Relaxed structures from a DFT study of these cases, among others:
- the reaction GaI2* + F* + HI(g) → GaI3* + HF(g) at a top Ga atom (originally bonded to 5 F) on GaF3(01-12) at its fivefold site
- the reaction GaI3* → Ga vacancy + GaI3(g) at a top Ga atom (originally bonded to 5 F) on GaF3(01-12) at its fivefold site
- the reaction Ga* + 3 F* → Ga vacancy + GaF3(g) at a top Ga atom (originally bonded to 5 F) on GaF3(01-12) at its fivefold site
- the reaction Ga* + 3 F* + 3 HI(g) → Ga vacancy + GaI3(g) + 3 HF(g) at a top Ga atom (originally bonded to 5 F) on GaF3(01-12) at its fivefold site
- the vacancy left by removing a top Ga atom (originally bonded to 5 F) and 3 F on GaF3(01-12) at its fivefold site
- the etch reaction GaF3(s) + 3 HI(g) → GaI3(g) + 3 HF(g) of bulk GaF3 (R-3c)
- gaseous GaI3
- the reaction GaI2* + F* + SiI4(g) → GaI3* + SiFI3(g) at a top Ga atom (originally bonded to 5 F) on GaF3(01-12) at its fivefold site

They can include metastable forms and reference structures, such as a clean host or a free molecule. Learned potentials proposed many of the starting structures, and made any amorphous part.

A slab (F141Ga48I3), relaxed in r2SCAN+rVV10 with the first 56 atoms held:
192
Lattice="14.2072 0 0 0.9766 14.1736 0 0 0 30" pbc="T T F"
F 6.819 0.623 6
F 13.922 0.623 6
F 3.511 4.167 6.001
F 10.614 4.166 6
F 7.306 7.71 6
F 14.411 7.71 6
F 3.999 11.253 6
F 11.103 11.253 6
F 2.131 0.551 7.268
F 9.235 0.551 7.268
F 4.355 1.89 7.332
F 11.459 1.89 7.331
F 5.927 4.095 7.269
F 13.031 4.095 7.268
F 1.047 5.433 7.332
F 8.151 5.433 7.331
F 2.62 7.638 7.269
F 9.723 7.638 7.268
F 4.843 8.977 7.332
F 11.947 8.977 7.331
F 6.415 11.182 7.269
F 13.519 11.181 7.269
F 1.536 12.52 7.332
F 8.639 12.52 7.331
Ga 0.254 0.226 7.605
Ga 7.357 0.226 7.605
Ga 4.05 3.77 7.606
Ga 11.153 3.77 7.605
Ga 0.742 7.313 7.606
Ga 7.846 7.313 7.605
Ga 4.538 10.857 7.606
Ga 11.642 10.857 7.605
Ga 3.792 0.278 8.02
Ga 10.896 0.278 8.02
Ga 0.484 3.821 8.02
Ga 7.588 3.821 8.02
Ga 4.28 7.365 8.02
Ga 11.384 7.365 8.02
Ga 0.973 10.908 8.02
Ga 8.076 10.908 8.02
F 7.137 2.047 8.249
F 14.241 2.047 8.249
F 2.252 3.317 8.225
F 9.355 3.317 8.225
F 3.829 5.591 8.25
F 10.933 5.591 8.249
F 6.048 6.86 8.226
F 13.151 6.86 8.225
F 7.626 9.134 8.249
F 14.729 9.134 8.25
F 2.74 10.403 8.226
F 9.844 10.403 8.225
F 4.318 12.678 8.249
F 11.421 12.678 8.249
F 6.536 13.947 8.225
F 13.639 13.947 8.225
F 11.692 3.44 9.452
F 4.563 3.46 9.469
F 1.247 6.989 9.482
F 8.332 7.021 9.486
F 5.057 10.528 9.461
F 12.136 10.57 9.505
F 1.724 14.105 9.484
F 8.849 14.077 9.458
F 3.423 0.901 9.7
F 10.513 0.882 9.702
F 7.195 4.427 9.699
F 14.321 4.412 9.716
F 3.899 7.98 9.704
F 11.084 7.968 9.716
F 14.816 11.424 9.726
F 7.718 11.504 9.711
F 5.752 0.906 10.836
F 8.106 2.249 10.847
F 9.56 4.428 10.815
F 12.863 0.921 10.892
F 1.016 2.234 10.912
F 2.451 4.425 10.884
F 4.824 5.799 10.889
F 11.958 5.775 10.854
F 6.253 7.99 10.898
F 8.609 9.318 10.935
F 2.936 11.489 10.875
F 10.071 11.533 10.932
F 5.297 12.881 10.852
F 12.376 12.864 10.912
F 1.512 9.253 11.032
F 13.419 7.975 11.051
Ga 7.552 0.477 11.204
Ga 4.266 4.015 11.221
Ga 11.362 4.01 11.19
Ga 4.756 11.108 11.203
Ga 0.445 0.458 11.278
Ga 0.988 7.487 11.261
Ga 8.059 7.55 11.284
Ga 11.866 11.092 11.32
Ga 4.02 0.483 11.471
Ga 11.106 0.476 11.462
Ga 0.706 3.983 11.482
Ga 7.821 4.016 11.457
Ga 11.611 7.532 11.498
Ga 4.522 7.579 11.457
Ga 1.201 11.084 11.51
Ga 8.313 11.116 11.478
F 9.814 7.023 11.723
F 15.018 12.908 11.732
F 2.223 0.039 11.775
F 9.289 0.068 11.816
F 3.719 2.314 11.846
F 10.807 2.314 11.805
F 6.006 3.59 11.82
F 13.11 3.593 11.847
F 7.491 5.826 11.825
F 2.736 7.067 11.793
F 4.215 9.391 11.843
F 11.327 9.353 11.819
F 13.624 10.627 11.845
F 6.497 10.676 11.804
F 7.98 12.951 11.816
F 0.416 5.809 11.856
F 10.984 4.653 12.944
F 7.16 1.146 12.958
F 3.895 4.684 12.987
F 4.405 11.748 12.961
F 0.18 1.081 13.067
F 7.649 8.08 13.073
F 11.616 0.13 13.193
F 4.551 0.162 13.234
F 8.375 3.688 13.208
F 12.159 7.147 13.247
F 8.864 10.824 13.208
F 11.647 11.614 13.15
F 1.247 3.744 13.287
F 4.914 7.285 13.296
F 1.714 10.653 13.251
F 10.044 8.34 13.842
F 2.1 13.022 13.81
F 6.799 11.776 14.296
F 9.541 1.138 14.384
F 11.926 2.429 14.356
F 6.284 4.623 14.375
F 8.691 6.021 14.412
I 1.2 7.524 14.428
F 2.475 0.951 14.526
F 4.839 2.482 14.46
F 12.332 9.427 14.513
F 5.407 9.573 14.51
F 13.963 11.743 14.544
F 9.137 13.158 14.458
Ga 7.759 0.776 14.645
Ga 11.528 4.193 14.626
F 13.356 4.485 14.562
Ga 5.053 11.395 14.633
Ga 4.495 4.275 14.666
Ga 0.705 0.432 14.791
Ga 8.462 7.853 14.79
Ga 11.315 0.702 15.029
Ga 8.082 4.291 15.049
Ga 11.453 7.772 14.962
Ga 12.138 11.291 14.974
Ga 8.555 11.396 15.045
Ga 1.615 11.615 14.956
Ga 4.285 0.715 15.114
Ga 0.913 3.971 15.144
Ga 4.978 7.759 15.112
F 13.128 0.219 15.242
F 2.817 3.874 15.34
F 11.322 5.882 15.308
F 8.025 9.571 15.328
F 10.325 10.869 15.342
F 3.394 11.019 15.305
F 6.137 0.309 15.374
F 7.578 2.448 15.406
F 9.903 3.766 15.365
F 11.766 13.09 15.373
F 0.531 2.196 15.528
F 4.407 5.939 15.466
F 6.738 7.383 15.499
F 4.892 13.034 15.472
F 9.876 7.798 16.102
F 1.238 10.261 16.127
F 1.831 13.157 16.11
F 12.722 7.677 16.297
F 4.005 8.392 16.387
F 11.023 1.344 16.628
F 0.715 4.854 16.617
F 7.686 4.86 16.647
F 8.077 11.942 16.635
F 3.964 1.339 16.71
Ga 14.383 8.679 16.67
I 12.712 10.673 17.502
I 1.236 7.686 18.645
